Relaxed structures from a DFT study of an O vacancy near the interface of amorphous SiO2 on amorphous InGaZnO4 (model 2)

They can include metastable forms and reference structures, such as a clean host or a free molecule. Learned potentials proposed many of the starting structures, and made any amorphous part.

A reaction's end (Ga20HIn20O149Si35Zn20, charge +1), relaxed in r2SCAN:
245
Lattice="11 0 0 0 11 0 0 0 26.7144" pbc="T T T"
O 1.328 7.024 0.035
O 6.779 1.218 0.051
O 3.474 9.083 0.21
Zn 8.799 1.002 0.265
In 10.876 8.907 0.309
O 7.013 3.747 0.441
Zn 10.436 3.342 0.475
Zn 5.534 10.97 0.695
O 6.561 6.835 0.753
O 6.645 9.426 0.906
O 9.539 10.386 1.074
Ga 2.373 10.516 1.224
Zn 0.348 6.021 1.423
H 8.725 5.214 1.489
Zn 2.826 7.667 1.517
Zn 2.162 2.601 1.648
O 9.257 2.383 1.716
O 3.953 6.133 1.682
O 9.926 7.397 1.706
O 4.065 0.118 1.81
O 0.75 4.097 1.787
O 1.351 9.097 1.957
O 1.424 0.889 2.164
In 8.156 9.572 2.436
Zn 10.431 0.925 2.531
In 7.761 3.675 2.556
In 5.643 6.84 2.664
O 1.477 6.663 2.95
O 3.164 3.216 3.142
In 2.98 5.26 3.299
O 4.125 8.512 3.343
O 6.484 5.062 3.444
Ga 9.233 6.74 3.352
O 7.623 7.77 3.427
Ga 4.652 10.256 3.411
O 6.574 2.189 3.463
O 8.96 0.082 3.613
O 9.366 4.89 3.682
Ga 0.952 8.347 3.743
O 6.482 10.34 3.72
In 0.15 3.859 3.826
Zn 4.729 2.43 3.97
Zn 1.891 0.909 4.221
O 0.171 1.897 4.292
O 3.848 0.567 4.454
Ga 7.363 0.898 4.521
O 4.428 6.219 4.506
O 10.406 7.527 4.563
O 0.864 10.105 4.607
Zn 10.118 0.226 5.208
O 1.573 4.762 5.19
Ga 5.853 5.127 5.209
Zn 6.953 8.744 5.176
Ga 3.791 7.792 5.331
O 1.913 7.922 5.43
O 4.607 3.665 5.619
O 8.71 1.558 5.702
O 5.056 9.115 5.87
O 6.651 6.808 6.061
O 8.361 9.707 6.115
O 6.248 1.02 6.219
Ga 2.818 3.691 6.183
In 0.353 6.465 6.195
O 2.437 1.867 6.303
O 7.171 4.252 6.285
Ga 1.158 9.592 6.433
In 4.34 0.152 6.49
In 9.156 3.307 6.661
O 9.609 5.366 6.724
O 0.021 0.058 6.955
O 3.954 6.847 7.004
Zn 6.198 2.793 7.198
Ga 7.845 5.897 7.156
Zn 7.902 0.453 7.346
O 2.73 10 7.274
Ga 0.986 1.511 7.449
Zn 5.593 7.795 7.437
O 10.988 8.415 7.438
O 0.014 3.076 7.571
Ga 9.149 8.922 7.561
O 2.775 4.206 7.975
O 8.063 2.315 8.219
O 1.136 6.192 8.202
O 8.418 7.384 8.231
Ga 3.057 6.143 8.381
O 4.522 0.672 8.57
Zn 0.766 4.359 8.786
O 8.414 10.139 8.8
Zn 3.444 2.532 8.864
O 5.438 3.155 8.929
O 7.282 5.301 8.904
O 5.499 8.801 8.987
O 1.77 1.465 9.111
In 3.621 9.769 9.162
Ga 0.698 7.889 9.251
O 2.625 7.811 9.564
Ga 5.769 4.739 9.825
O 4.289 5.864 9.766
Ga 8.787 6.167 9.77
Ga 8.653 2.732 9.907
O 0.499 9.621 10.052
Zn 9.812 10.596 10.101
O 10.012 1.521 10.171
O 10.381 7.092 10.24
O 9.406 4.406 10.318
In 7.047 8.965 10.324
In 5.403 1.412 10.39
Ga 0.742 1.961 10.528
O 1.101 3.824 10.749
O 3.778 2.648 10.838
O 7.38 2.12 11.139
Ga 3.767 7.098 11.148
O 7.91 7.128 11.111
O 3.498 10.586 11.053
O 6.09 10.644 11.292
Ga 2.8 3.896 11.645
O 8.718 9.741 11.566
O 6.022 4.761 11.654
In 1.598 10.1 11.743
Zn 10.54 4.672 11.924
O 5.367 7.904 11.853
O 0.96 1.103 12.11
O 3.066 5.659 12.2
In 9.694 7.939 12.226
O 2.756 8.245 12.296
In 7.566 0.349 12.542
Zn 6.958 3.404 12.661
In 6.74 6.414 12.739
In 4.418 9.667 12.749
O 10.816 6.293 12.848
Zn 1.501 7.025 13.153
O 0.339 9.059 13.277
O 2.581 3.405 13.402
O 6.167 1.901 13.522
O 10.356 3.464 13.607
O 8.092 4.736 13.56
O 8.205 7.562 13.806
O 2.484 10.472 13.799
O 9.015 0.702 13.855
In 0.946 2.093 13.902
O 5.698 10.508 14.132
In 3.49 5.039 14.253
O 5.301 6.189 14.365
Si 1.173 9.835 14.474
Si 9.188 4.081 14.59
Si 5.628 1.008 14.771
O 0.201 0.046 14.995
O 2.192 6.465 15.044
Si 9.558 10.95 15.146
O 4.154 1.469 15.268
Si 8.194 8.074 15.342
O 9.004 9.459 15.327
O 8.329 2.983 15.419
O 4.049 8.195 15.604
O 1.642 2.444 15.74
Si 5.323 7.192 15.676
O 1.46 8.879 15.735
O 9.859 4.977 15.785
O 6.62 8.114 15.757
Si 2.539 7.722 16.025
O 6.62 1.126 16.057
O 3.877 3.934 16.142
Si 3.16 2.364 16.161
O 9.216 0.744 16.502
Si 8.018 1.821 16.489
O 8.87 7.2 16.503
O 5.12 6.164 16.916
Si 9.369 5.796 17.101
Si 4.65 4.701 17.408
O 2.538 7.432 17.598
O 3.147 1.904 17.698
O 5.892 3.812 17.845
O 8.177 5.04 17.898
O 8.003 2.389 17.995
O 10.497 6.109 18.216
O 0.725 0.729 18.454
Si 7.376 3.776 18.5
O 3.616 4.813 18.618
Si 2.007 1.71 18.823
Si 2.541 7.871 19.154
O 1.393 3.126 19.303
O 9.833 9.716 19.333
O 2.934 9.419 19.37
Si 10.83 10.996 19.61
O 1.097 7.502 19.75
Si 10.838 6.5 19.755
O 2.88 1.011 20.006
O 3.606 7.018 20
O 7.321 3.756 20.108
Si 3.787 5.429 20.116
O 9.893 1.08 20.395
O 9.697 7.372 20.531
Si 2.542 10.514 20.509
O 0.151 5.111 20.553
O 5.274 5.255 20.642
Si 1.277 3.946 20.692
Si 9.289 8.935 20.695
O 0.946 10.447 20.666
O 2.688 4.683 21.031
O 7.705 8.968 21.104
Si 6.464 4.422 21.309
Si 9.363 0.552 21.842
O 1.005 2.836 21.843
O 9.823 9.949 21.913
O 3.222 10.254 21.924
O 7.745 0.466 21.998
O 7.405 5.455 22.09
O 5.765 3.305 22.245
Si 7.261 9.934 22.362
O 5.679 9.76 22.511
O 9.984 1.531 22.962
Si 4.357 10.518 23.018
O 4.738 1.07 23.199
Si 0.426 2.228 23.213
O 9.608 4.935 23.385
Si 8.238 5.819 23.413
O 8.814 7.341 23.427
Si 5.156 2.581 23.531
O 7.905 9.677 23.851
O 1.277 1.119 24.066
O 3.78 3.251 24.144
O 0.45 3.438 24.281
O 0.911 5.993 24.356
O 3.808 9.936 24.427
Si 10.753 4.866 24.499
Si 8.87 8.547 24.505
O 6.281 2.685 24.7
O 7.362 5.515 24.71
O 3.147 7.348 24.897
O 10.307 8.964 25.053
Si 3.928 8.672 25.427
Si 2.047 6.311 25.467
O 5.519 8.334 25.464
Si 1.032 1.136 25.681
Si 3.301 3.388 25.678
O 2.714 4.872 25.926
O 8.11 8.013 25.884
O 10.147 4.897 26.027
O 10.566 1.653 26.16
O 2.156 2.302 26.264
Si 6.166 2.682 26.313
O 1.38 10.713 26.359
O 4.561 2.924 26.631
In 8.052 5.536 26.588
Si 6.653 8.172 26.579

A reaction's end (Ga20HIn20O149Si35Zn20, charge +1), relaxed in HSE06:
245
Lattice="11 0 0 0 11 0 0 0 26.7144" pbc="T T T"
In 8.396 5.86 0.036
O 1.387 6.995 0.013
In 0.007 8.978 0.057
O 3.509 9.067 0.148
Zn 8.96 1 0.238
O 6.97 1.431 0.197
Zn 10.555 3.352 0.535
O 7.276 3.967 0.569
O 6.742 6.943 0.733
O 6.844 9.5 0.922
O 9.745 10.403 1.007
Zn 5.879 0.163 1.072
Ga 2.493 10.538 1.133
O 9.78 7.493 1.15
Zn 2.823 7.625 1.319
Zn 0.24 6.23 1.577
O 9.39 2.325 1.738
Zn 2.197 2.624 1.657
O 4.045 6.227 1.739
O 4.183 0.016 1.829
O 1.406 9.145 1.794
O 0.719 4.213 1.902
O 1.551 0.884 2.122
H 8.892 5.412 2.12
In 8.557 9.124 2.259
Zn 10.494 0.729 2.49
In 7.82 3.364 2.64
In 5.812 6.652 2.596
O 1.531 6.789 2.926
O 3.298 3.348 2.981
In 2.965 5.333 3.331
O 6.495 1.967 3.357
O 7.546 7.631 3.425
Ga 4.512 10.243 3.508
O 8.9 10.773 3.512
O 6.811 5.071 3.625
Ga 1.546 8.533 3.651
O 3.466 8.75 3.698
Ga 8.633 5.999 3.793
O 6.316 10.166 3.772
In 0.164 3.676 3.852
Zn 4.682 2.401 3.969
O 0.134 1.694 4.216
Zn 1.865 0.829 4.274
O 9.182 4.09 4.264
Ga 7.283 0.648 4.448
O 4.519 6.34 4.429
O 3.812 0.623 4.509
O 10.048 6.803 4.55
O 0.869 10.007 4.592
O 1.573 4.692 5.088
Zn 6.9 8.68 5.129
Zn 10.024 0.067 5.151
Ga 5.772 5.158 5.319
O 4.522 3.728 5.47
O 1.774 7.799 5.535
Ga 3.701 7.768 5.474
O 8.594 1.377 5.581
O 5.022 9.042 5.956
O 6.649 6.736 6.13
O 8.32 9.601 6.104
O 6.165 0.965 6.238
Ga 2.775 3.651 6.152
In 0.221 6.39 6.174
O 2.353 1.845 6.268
In 9.033 3.251 6.365
O 7.045 4.211 6.382
In 4.293 0.095 6.534
Ga 1.08 9.51 6.458
O 10.992 0.011 6.89
O 3.938 6.716 7.027
O 9.529 5.272 7.092
Zn 7.869 0.392 7.29
Zn 6.206 2.679 7.308
O 10.887 3.047 7.338
Ga 7.739 5.793 7.318
O 2.686 9.898 7.257
Ga 0.885 1.518 7.403
Zn 5.548 7.748 7.494
O 10.872 8.358 7.455
Ga 9.043 8.846 7.59
O 2.845 4.154 7.893
O 8.076 2.273 8.113
O 1.038 6.099 8.176
O 8.225 7.385 8.323
Ga 2.949 5.995 8.376
O 4.401 0.633 8.592
Zn 10.926 4.52 8.628
O 8.362 10.121 8.787
Zn 3.323 2.54 8.888
O 5.409 3.077 9.006
O 5.418 8.764 9.043
O 1.639 1.495 9.077
O 7.168 5.266 9.051
Ga 0.639 7.841 9.248
In 3.537 9.715 9.175
O 2.546 7.752 9.535
Ga 8.595 2.696 9.816
O 4.164 5.789 9.807
Ga 8.684 6.192 9.82
Ga 5.639 4.667 9.919
O 9.475 4.391 10.125
O 0.475 9.588 10.057
Zn 9.796 10.576 10.055
O 9.957 1.513 10.165
O 10.294 7.091 10.229
In 6.992 8.966 10.332
In 5.269 1.363 10.421
Ga 0.681 1.996 10.54
O 3.705 2.668 10.852
O 1.036 3.799 10.885
O 7.346 2.155 11.095
O 3.461 10.57 11.053
Ga 3.685 7.078 11.152
O 7.849 7.14 11.176
O 6.071 10.655 11.297
O 8.685 9.74 11.537
Ga 2.73 3.905 11.696
O 5.93 4.763 11.738
In 1.549 10.114 11.751
Zn 10.572 4.675 11.927
O 5.285 7.884 11.872
O 0.915 1.106 12.115
O 2.995 5.675 12.252
In 9.63 7.956 12.254
O 2.687 8.26 12.271
In 7.588 0.401 12.462
Zn 6.92 3.401 12.674
O 10.76 6.322 12.825
In 6.672 6.427 12.781
In 4.361 9.648 12.759
Zn 1.441 7.06 13.194
O 0.295 9.06 13.302
O 6.181 1.846 13.489
O 2.602 3.423 13.464
O 10.335 3.459 13.618
O 8.075 4.728 13.558
O 8.147 7.581 13.834
O 2.43 10.476 13.795
O 8.948 0.674 13.868
In 0.95 2.116 13.902
O 5.587 10.491 14.158
In 3.457 5.094 14.284
O 5.271 6.229 14.415
Si 1.125 9.854 14.486
Si 9.171 4.085 14.592
Si 5.607 0.995 14.753
O 0.155 0.067 14.992
O 2.167 6.519 15.083
O 4.16 1.546 15.236
Si 9.516 10.956 15.159
O 8.315 3.007 15.448
Si 8.16 8.09 15.37
O 8.997 9.455 15.363
O 4.024 8.244 15.614
O 1.645 2.457 15.742
Si 5.295 7.244 15.713
O 9.862 4.999 15.762
O 6.594 8.157 15.802
O 1.433 8.922 15.759
O 6.596 1.133 16.04
Si 3.17 2.422 16.14
Si 2.522 7.78 16.057
O 3.875 3.998 16.162
O 9.177 0.757 16.509
Si 7.981 1.833 16.499
O 8.825 7.19 16.512
O 5.085 6.23 16.956
Si 9.407 5.814 17.09
Si 4.662 4.749 17.429
O 2.56 7.523 17.634
O 3.191 1.977 17.678
O 5.943 3.905 17.83
O 8.285 5.025 17.944
O 7.955 2.389 18.012
O 10.572 6.186 18.149
O 0.789 0.789 18.413
Si 7.406 3.808 18.518
O 3.673 4.823 18.675
Si 2.052 1.781 18.795
Si 2.601 7.917 19.2
O 9.911 9.79 19.249
O 1.418 3.178 19.296
O 3.016 9.451 19.464
Si 10.897 0.062 19.564
Si 10.874 6.556 19.702
O 1.158 7.522 19.782
O 2.934 1.084 19.963
O 3.679 7.044 20.009
O 7.338 3.836 20.126
Si 3.812 5.455 20.166
O 9.961 1.147 20.345
O 9.715 7.442 20.425
O 0.127 5.155 20.496
Si 2.598 10.612 20.52
Si 9.321 9.003 20.581
O 1 10.527 20.638
Si 1.265 4.011 20.671
O 5.25 5.224 20.793
O 7.731 9.06 20.946
O 2.652 4.766 21.042
Si 6.497 4.416 21.378
Si 9.411 0.599 21.771
O 0.985 2.927 21.839
O 9.845 9.992 21.817
O 7.79 0.545 21.866
O 3.257 10.505 21.962
O 7.38 5.43 22.241
Si 7.283 10.017 22.204
O 5.906 3.215 22.281
O 5.7 9.839 22.341
O 10.039 1.519 22.936
Si 4.448 10.584 23.018
Si 0.448 2.273 23.196
O 8.79 7.411 23.346
O 4.963 1.052 23.44
O 9.649 5.023 23.435
Si 8.266 5.881 23.501
Si 5.366 2.59 23.643
O 7.914 9.77 23.694
O 1.38 1.219 24.026
O 3.991 3.289 24.209
O 0.415 3.444 24.305
O 3.874 9.877 24.345
O 0.972 5.966 24.375
Si 8.891 8.664 24.359
Si 10.778 4.887 24.543
O 6.504 2.824 24.791
O 10.351 9.081 24.842
O 7.557 5.646 24.904
O 3.218 7.328 24.871
Si 3.993 8.665 25.383
Si 2.124 6.295 25.454
O 5.576 8.352 25.479
Si 1.199 1.224 25.643
Si 3.507 3.452 25.732
O 8.154 8.221 25.768
O 2.837 4.9 25.941
O 10.214 4.915 26.1
O 10.753 1.711 26.193
O 1.544 10.774 26.248
O 2.361 2.343 26.263
Si 6.404 2.901 26.408
Si 6.749 8.298 26.546
O 4.789 3.125 26.703

A reaction's end (Ga20HIn20O149Si35Zn20, charge +1), relaxed in HSE06:
245
Lattice="11 0 0 0 11 0 0 0 26.7144" pbc="T T T"
O 1.613 6.866 0.037
O 6.388 0.645 0.068
In 10.838 9.275 0.104
Zn 8.874 1.234 0.209
Zn 5.124 10.346 0.426
Zn 10.537 3.404 0.621
H 9.342 7.298 0.565
O 6.758 6.496 0.659
O 9.396 10.521 0.985
O 6.417 8.932 1.052
O 10.02 7.591 1.183
Zn 2.872 7.869 1.174
Ga 2.206 10.787 1.383
Zn 0.412 6.246 1.474
Zn 2.182 2.833 1.673
O 9.371 2.428 1.838
O 4.059 6.556 1.824
O 1.39 9.193 1.801
O 3.954 10.989 1.821
O 0.73 4.303 1.935
O 1.381 1.151 2.274
In 8.004 9.691 2.319
In 7.847 3.743 2.632
In 5.893 6.919 2.561
Zn 10.369 1.046 2.738
O 3.37 3.593 2.9
O 1.425 6.862 3.058
In 3.014 5.56 3.364
O 7.526 7.954 3.49
Ga 4.485 10.435 3.492
O 8.842 0.077 3.621
O 6.569 2.381 3.55
Ga 1.539 8.61 3.714
O 6.324 10.457 3.711
O 6.848 5.419 3.759
O 3.445 8.948 3.833
Zn 4.693 2.625 3.927
In 0.144 3.916 3.912
O 9.2 4.455 4.336
Zn 1.82 1.008 4.428
O 0.13 1.959 4.438
Ga 8.375 6.415 4.434
O 3.819 0.83 4.498
Ga 7.276 1.004 4.533
O 4.537 6.531 4.493
O 0.858 10.126 4.623
O 9.915 7.163 4.919
O 1.574 4.851 5.18
Zn 6.919 9.008 5.159
Zn 9.949 0.092 5.292
Ga 5.742 5.319 5.363
O 4.489 3.902 5.468
Ga 3.746 7.947 5.535
O 1.81 7.913 5.629
O 8.641 1.56 5.715
O 6.906 6.878 6.039
O 5.119 9.206 6.001
Ga 2.779 3.793 6.199
O 8.4 9.782 6.162
O 6.197 1.107 6.273
O 2.412 1.962 6.348
In 0.259 6.493 6.288
In 4.291 0.289 6.538
In 9.113 3.413 6.451
O 7.012 4.369 6.451
Ga 1.114 9.607 6.493
O 0.043 0.112 6.945
O 4.099 6.849 7.068
O 9.546 5.372 7.24
O 2.753 9.999 7.242
Zn 7.918 0.544 7.384
Zn 6.258 2.811 7.367
Ga 7.755 5.886 7.41
Ga 0.912 1.628 7.453
O 10.95 3.174 7.47
Zn 5.694 7.924 7.492
O 10.909 8.475 7.538
Ga 9.079 8.942 7.637
O 2.913 4.28 7.941
O 8.107 2.417 8.184
O 1.112 6.196 8.244
Ga 3.044 6.134 8.392
O 8.187 7.522 8.391
O 4.449 0.724 8.613
Zn 0.085 4.586 8.819
O 8.4 10.227 8.831
Zn 3.369 2.635 8.909
O 1.7 1.553 9.11
O 5.445 3.15 9.065
O 7.197 5.36 9.126
O 5.472 8.858 9.085
In 3.593 9.807 9.177
Ga 0.69 7.937 9.288
O 2.61 7.857 9.533
O 4.233 5.887 9.829
Ga 8.627 2.779 9.892
Ga 8.732 6.261 9.874
Ga 5.672 4.734 9.977
O 0.524 9.676 10.092
Zn 9.835 10.639 10.108
O 9.985 1.579 10.209
O 9.486 4.467 10.225
O 10.328 7.18 10.245
In 7.048 9.018 10.369
In 5.284 1.411 10.469
Ga 0.718 2.034 10.557
O 1.036 3.869 10.837
O 3.721 2.727 10.876
O 3.513 10.644 11.074
O 7.371 2.204 11.151
Ga 3.749 7.14 11.172
O 7.89 7.19 11.235
O 6.108 10.704 11.34
O 8.722 9.787 11.574
Ga 2.721 3.962 11.685
O 5.931 4.804 11.799
In 1.603 10.166 11.781
O 5.335 7.926 11.918
Zn 10.548 4.686 11.986
O 0.954 1.153 12.132
O 3.026 5.716 12.24
In 9.659 8.002 12.308
O 2.728 8.309 12.261
In 7.628 0.448 12.499
Zn 6.909 3.426 12.725
O 10.778 6.349 12.83
In 6.706 6.461 12.828
In 4.41 9.694 12.769
Zn 1.486 7.052 13.122
O 0.329 9.086 13.304
O 2.572 3.455 13.444
O 6.201 1.853 13.537
O 10.338 3.463 13.635
O 8.085 4.739 13.59
O 2.463 10.485 13.825
O 9.008 0.67 13.895
In 0.957 2.127 13.929
O 8.175 7.592 13.885
O 5.613 10.488 14.205
In 3.508 5.07 14.27
O 5.301 6.211 14.459
Si 1.161 9.844 14.509
Si 9.171 4.075 14.616
Si 5.629 0.991 14.797
O 0.194 0.046 15.039
O 2.177 6.493 14.959
Si 9.556 10.945 15.192
O 4.178 1.544 15.263
O 8.319 2.979 15.449
Si 8.178 8.088 15.425
O 9.008 9.457 15.406
O 4.027 8.182 15.694
O 1.655 2.443 15.76
O 9.85 4.979 15.79
Si 5.314 7.206 15.776
O 1.457 8.876 15.759
O 6.61 8.128 15.858
Si 2.504 7.685 16.007
O 6.623 1.111 16.08
Si 3.174 2.398 16.174
O 3.855 3.981 16.175
O 9.215 0.752 16.535
Si 8.01 1.816 16.52
O 8.865 7.191 16.555
O 5.12 6.175 17.008
Si 9.383 5.783 17.118
Si 4.674 4.689 17.442
O 2.439 7.192 17.524
O 3.191 1.924 17.703
O 5.946 3.799 17.767
O 8.215 5.027 17.936
O 8.014 2.378 18.028
O 10.55 6.068 18.19
O 0.761 0.741 18.371
Si 7.386 3.772 18.507
O 3.72 4.705 18.715
Si 2.058 1.664 18.817
Si 2.555 7.729 19.041
O 2.886 9.303 19.05
O 9.815 9.731 19.202
O 1.478 3.054 19.387
Si 10.856 10.969 19.486
Si 10.868 6.431 19.736
O 1.18 7.355 19.77
O 2.917 0.833 19.922
O 3.7 6.992 19.889
O 7.268 3.784 20.103
Si 3.819 5.417 20.172
Si 2.538 10.307 20.278
O 10.021 1.069 20.35
O 9.748 7.366 20.448
O 0.106 5.029 20.529
O 0.953 10.287 20.469
Si 9.336 8.925 20.57
Si 1.288 3.933 20.726
O 5.236 5.238 20.854
O 7.76 8.961 20.952
O 2.645 4.761 21.055
Si 6.442 4.328 21.38
O 3.205 9.774 21.624
Si 9.472 0.509 21.773
O 9.88 9.899 21.808
O 7.856 0.467 21.863
O 1.05 2.874 21.921
O 5.787 3.094 22.189
O 7.383 5.278 22.245
O 5.734 9.862 22.162
Si 7.317 9.951 22.182
O 4.219 0.948 22.596
Si 4.296 10.339 22.644
O 10.097 1.418 22.944
Si 4.973 2.207 23.238
Si 0.469 2.211 23.254
O 9.6 4.932 23.512
O 8.685 7.278 23.491
Si 8.188 5.735 23.558
O 7.854 9.65 23.694
O 3.824 3.076 24.02
O 1.394 1.165 24.11
O 4.005 9.713 24.1
O 5.986 1.618 24.344
O 0.368 3.366 24.368
Si 8.812 8.577 24.441
O 0.959 5.84 24.462
Si 10.721 4.81 24.632
O 3.203 7.223 24.7
O 7.348 5.427 24.872
O 10.276 9.063 24.877
Si 4.105 8.489 25.132
O 5.642 8.001 25.324
Si 2.209 6.173 25.422
Si 3.619 3.337 25.591
Si 1.236 1.27 25.72
O 3.035 4.813 25.838
Si 6.276 1.961 25.894
O 8.156 8.194 25.909
O 7.746 2.623 26.064
O 10.1 4.88 26.148
O 10.839 1.755 26.338
O 2.469 2.312 26.304
O 5.033 2.998 26.338
O 1.504 10.799 26.374
Si 6.711 7.863 26.519
O 3.707 9.09 26.581
In 7.838 4.714 26.694

A reaction's end (Ga20HIn20O149Si35Zn20, charge +1), relaxed in r2SCAN:
245
Lattice="11 0 0 0 11 0 0 0 26.7144" pbc="T T T"
O 1.376 6.982 -0.001
In 8.193 5.255 0.109
In 0.025 9.119 0.09
O 3.585 9.114 0.143
Zn 8.818 0.968 0.205
Zn 10.492 3.299 0.478
O 6.894 3.627 0.546
O 6.703 6.736 0.717
H 9.25 7.418 0.756
Zn 5.685 10.852 0.831
O 6.735 9.276 0.998
O 9.646 10.429 1.06
Ga 2.478 10.591 1.14
Zn 2.797 7.67 1.29
O 9.925 7.674 1.405
Zn 0.263 6.113 1.459
Zn 2.153 2.676 1.63
O 9.317 2.288 1.672
O 4.143 0.073 1.832
O 3.999 6.288 1.752
O 1.443 9.165 1.786
O 0.701 4.171 1.856
O 1.502 0.925 2.1
In 8.39 9.349 2.419
Zn 10.451 0.825 2.485
In 7.837 3.519 2.591
In 5.786 6.741 2.609
O 1.42 6.789 2.94
O 3.247 3.39 2.981
In 2.936 5.393 3.357
O 6.527 2.161 3.45
O 7.51 7.738 3.48
Ga 4.528 10.3 3.51
O 8.895 10.969 3.589
O 6.826 5.209 3.7
Ga 1.524 8.544 3.653
O 3.463 8.805 3.705
O 6.354 10.283 3.745
Zn 4.682 2.494 3.92
In 0.165 3.761 3.851
Zn 1.866 0.867 4.214
O 0.152 1.77 4.236
Ga 8.497 6.161 4.16
O 9.211 4.29 4.285
O 4.504 6.403 4.446
O 3.809 0.701 4.471
Ga 7.272 0.822 4.5
O 0.868 10.053 4.577
O 9.924 7.035 4.778
O 1.563 4.756 5.138
Zn 10.047 0.194 5.184
Zn 6.878 8.819 5.172
Ga 5.735 5.22 5.364
O 4.5 3.783 5.47
O 1.778 7.832 5.545
Ga 3.702 7.841 5.483
O 8.623 1.498 5.651
O 5.027 9.125 5.95
O 6.708 6.811 6.117
O 8.318 9.694 6.134
O 6.176 1.028 6.243
Ga 2.77 3.692 6.177
In 0.225 6.419 6.248
O 2.404 1.867 6.316
In 9.081 3.348 6.446
O 7.028 4.285 6.422
Ga 1.075 9.549 6.446
In 4.248 0.219 6.52
O 10.998 0.059 6.904
O 3.996 6.757 7.025
O 9.525 5.33 7.185
O 2.691 9.936 7.237
Zn 7.897 0.459 7.323
Zn 6.227 2.726 7.326
Ga 0.914 1.548 7.433
O 10.956 3.112 7.42
Ga 7.728 5.854 7.374
Zn 5.589 7.831 7.482
O 10.887 8.404 7.483
Ga 9.055 8.896 7.597
O 2.855 4.195 7.924
O 8.088 2.333 8.149
O 1.079 6.141 8.226
Ga 2.998 6.047 8.38
O 8.21 7.46 8.379
O 4.424 0.678 8.591
Zn 0.108 4.504 8.799
O 8.388 10.18 8.808
Zn 3.361 2.564 8.883
O 5.424 3.103 9.022
O 5.434 8.805 9.047
O 1.691 1.479 9.097
O 7.199 5.291 9.098
In 3.548 9.769 9.164
Ga 0.675 7.887 9.26
O 2.593 7.801 9.534
O 4.205 5.824 9.808
Ga 8.74 6.208 9.84
Ga 8.614 2.737 9.852
Ga 5.662 4.684 9.946
O 0.523 9.639 10.047
Zn 9.833 10.606 10.066
O 9.98 1.544 10.17
O 9.499 4.42 10.19
O 10.341 7.123 10.25
In 7.04 8.968 10.321
In 5.272 1.369 10.457
Ga 0.711 2.011 10.534
O 1.042 3.855 10.793
O 3.697 2.689 10.853
O 7.36 2.177 11.117
Ga 3.731 7.119 11.141
O 3.511 10.639 11.059
O 7.897 7.146 11.2
O 6.105 10.652 11.319
O 8.735 9.761 11.545
Ga 2.732 3.955 11.659
O 5.908 4.767 11.773
In 1.592 10.15 11.757
Zn 10.57 4.686 11.948
O 5.334 7.902 11.867
O 0.933 1.136 12.114
O 3.004 5.716 12.23
In 9.671 7.973 12.278
O 2.73 8.298 12.266
In 7.634 0.415 12.469
Zn 6.93 3.412 12.688
In 6.706 6.436 12.792
In 4.418 9.675 12.758
O 10.797 6.322 12.854
Zn 1.49 7.062 13.155
O 0.329 9.083 13.301
O 2.571 3.45 13.422
O 6.198 1.853 13.493
O 8.091 4.753 13.54
O 10.345 3.478 13.614
O 2.468 10.503 13.808
O 9.019 0.73 13.857
In 0.953 2.119 13.915
O 8.183 7.591 13.853
O 5.641 10.487 14.188
In 3.487 5.083 14.264
O 5.291 6.237 14.417
Si 1.163 9.866 14.494
Si 9.178 4.108 14.587
Si 5.632 1.001 14.765
O 0.196 0.082 15.01
O 2.183 6.513 15.043
O 4.17 1.543 15.22
Si 9.553 10.989 15.156
O 8.307 3.03 15.431
Si 8.184 8.117 15.383
O 8.999 9.499 15.353
O 4.037 8.239 15.641
Si 5.315 7.245 15.725
O 1.658 2.483 15.751
O 9.855 5.023 15.762
O 6.614 8.162 15.815
O 1.452 8.919 15.763
Si 2.526 7.755 16.043
O 6.615 1.153 16.057
Si 3.185 2.408 16.145
O 3.892 3.984 16.157
O 9.213 0.795 16.505
Si 8.004 1.86 16.5
O 8.872 7.24 16.534
O 5.119 6.218 16.964
Si 9.399 5.832 17.096
Si 4.673 4.739 17.427
O 2.525 7.429 17.609
O 3.203 1.907 17.668
O 5.934 3.869 17.842
O 8.237 5.068 17.925
O 8.001 2.419 18.012
O 10.566 6.141 18.172
O 0.763 0.746 18.401
Si 7.407 3.821 18.519
O 3.665 4.813 18.659
Si 2.045 1.725 18.777
O 1.439 3.153 19.234
Si 2.565 7.873 19.163
O 9.88 9.713 19.256
O 2.951 9.426 19.357
Si 10.855 0.009 19.543
Si 10.868 6.501 19.727
O 1.135 7.492 19.787
O 2.905 1.027 19.97
O 3.649 7.034 20
O 7.349 3.832 20.129
Si 3.815 5.445 20.15
O 9.896 1.082 20.314
O 0.149 5.095 20.506
O 9.711 7.372 20.474
Si 2.553 10.536 20.477
Si 1.295 3.949 20.634
Si 9.314 8.937 20.612
O 0.957 10.478 20.622
O 5.279 5.272 20.741
O 2.68 4.707 21.028
O 7.726 8.971 20.997
Si 6.483 4.42 21.365
O 1.021 2.797 21.741
Si 9.371 0.553 21.763
O 9.829 9.95 21.838
O 7.754 0.467 21.912
O 3.212 10.286 21.904
O 5.797 3.232 22.22
O 7.381 5.393 22.258
Si 7.274 9.928 22.256
O 5.688 9.751 22.364
O 9.999 1.526 22.886
Si 4.394 10.492 22.956
Si 0.453 2.206 23.117
O 4.786 1.026 23.223
O 9.67 4.94 23.409
O 8.808 7.322 23.44
Si 5.196 2.542 23.525
Si 8.281 5.785 23.535
O 7.89 9.668 23.753
O 1.302 1.096 23.975
O 3.814 3.229 24.109
O 0.527 3.412 24.183
O 1.024 5.955 24.304
O 3.894 9.847 24.347
Si 8.893 8.588 24.436
Si 10.854 4.838 24.474
O 6.31 2.672 24.707
O 7.535 5.491 24.909
O 3.248 7.296 24.911
O 10.35 9.075 24.881
Si 2.125 6.264 25.445
Si 4.044 8.633 25.382
O 5.627 8.277 25.46
Si 1.048 1.166 25.584
Si 3.327 3.345 25.64
O 2.812 4.847 25.938
O 8.223 8.142 25.886
O 10.354 4.852 26.033
O 10.575 1.629 26.074
O 2.119 2.334 26.203
Si 6.149 2.571 26.315
O 1.475 10.753 26.259
O 4.535 2.77 26.593
Si 6.763 8.097 26.568
O 6.808 1.109 26.71
